Relaxed point defects in Ho2TeSe2 (Fddd)

Each is one defect in a periodic cell, named by the atoms that it adds and removes. Nearby atoms may have rearranged, and its site needn't be the most stable one. Unless it was free, the lattice is the bulk crystal's, which may come from another functional.

One Se vacancy (Ho24Se23Te12, net moment 1 μB), relaxed in r2SCAN+rVV10:
59
Lattice="-12.0443 0 0 6.0222 0 12.2122 -6.0222 12.2326 0" pbc="T T T"
Ho -10.54 9.167 0.935
Ho -10.548 0.997 0.952
Ho -4.504 5.203 1.003
Se -1.345 0.959 1.09
Se -7.683 1.079 1.077
Se -7.332 5.04 1.08
Se -13.72 5.152 1.087
Se -13.389 9.112 1.093
Se -7.69 9.223 1.095
Te -4.508 2.916 2.98
Ho -1.495 3.055 2.988
Ho -7.542 7.139 2.992
Ho -13.543 11.212 2.981
Te -10.535 11.369 3.042
Ho -7.521 3.053 3.131
Te -10.53 3.209 3.056
Te -10.538 6.985 3.06
Ho -13.535 7.136 3.143
Te -4.516 7.303 3.083
Te -4.51 11.061 3.07
Ho -7.525 11.211 3.136
Se -7.678 0.963 5.026
Se -1.335 1.074 5.034
Se -1.666 5.031 5.034
Se -7.364 5.143 5.024
Se -7.683 9.115 5.03
Se -13.385 9.23 5.027
Ho 1.516 1.029 5.165
Ho -4.516 5.068 5.184
Ho -10.531 9.198 5.164
Ho -1.504 3.048 7.049
Ho -7.522 7.13 7.031
Ho -13.538 11.206 7.031
Se 1.352 2.977 7.247
Se -4.356 3.096 7.194
Se -4.675 7.063 7.184
Se -10.388 7.207 7.175
Se -10.693 11.166 7.197
Se -4.363 11.24 7.17
Ho 1.501 5.171 8.989
Ho -4.525 1.008 9.092
Ho -4.515 9.137 9.093
Te -1.487 0.899 9.227
Ho 1.517 0.899 9.156
Te -7.548 1.164 9.183
Te -7.557 4.933 9.172
Ho -4.534 5.092 9.226
Te -1.495 5.22 9.194
Te -1.503 9.022 9.159
Ho -10.539 9.188 9.241
Te -7.526 9.317 9.156
Se -4.403 3.004 11.144
Se 1.659 7.042 11.107
Se -4.681 7.177 11.133
Se -4.359 11.158 11.13
Se -10.699 11.262 11.138
Ho -1.644 3.076 11.321
Ho -7.531 7.14 11.286
Ho -1.504 11.196 11.297
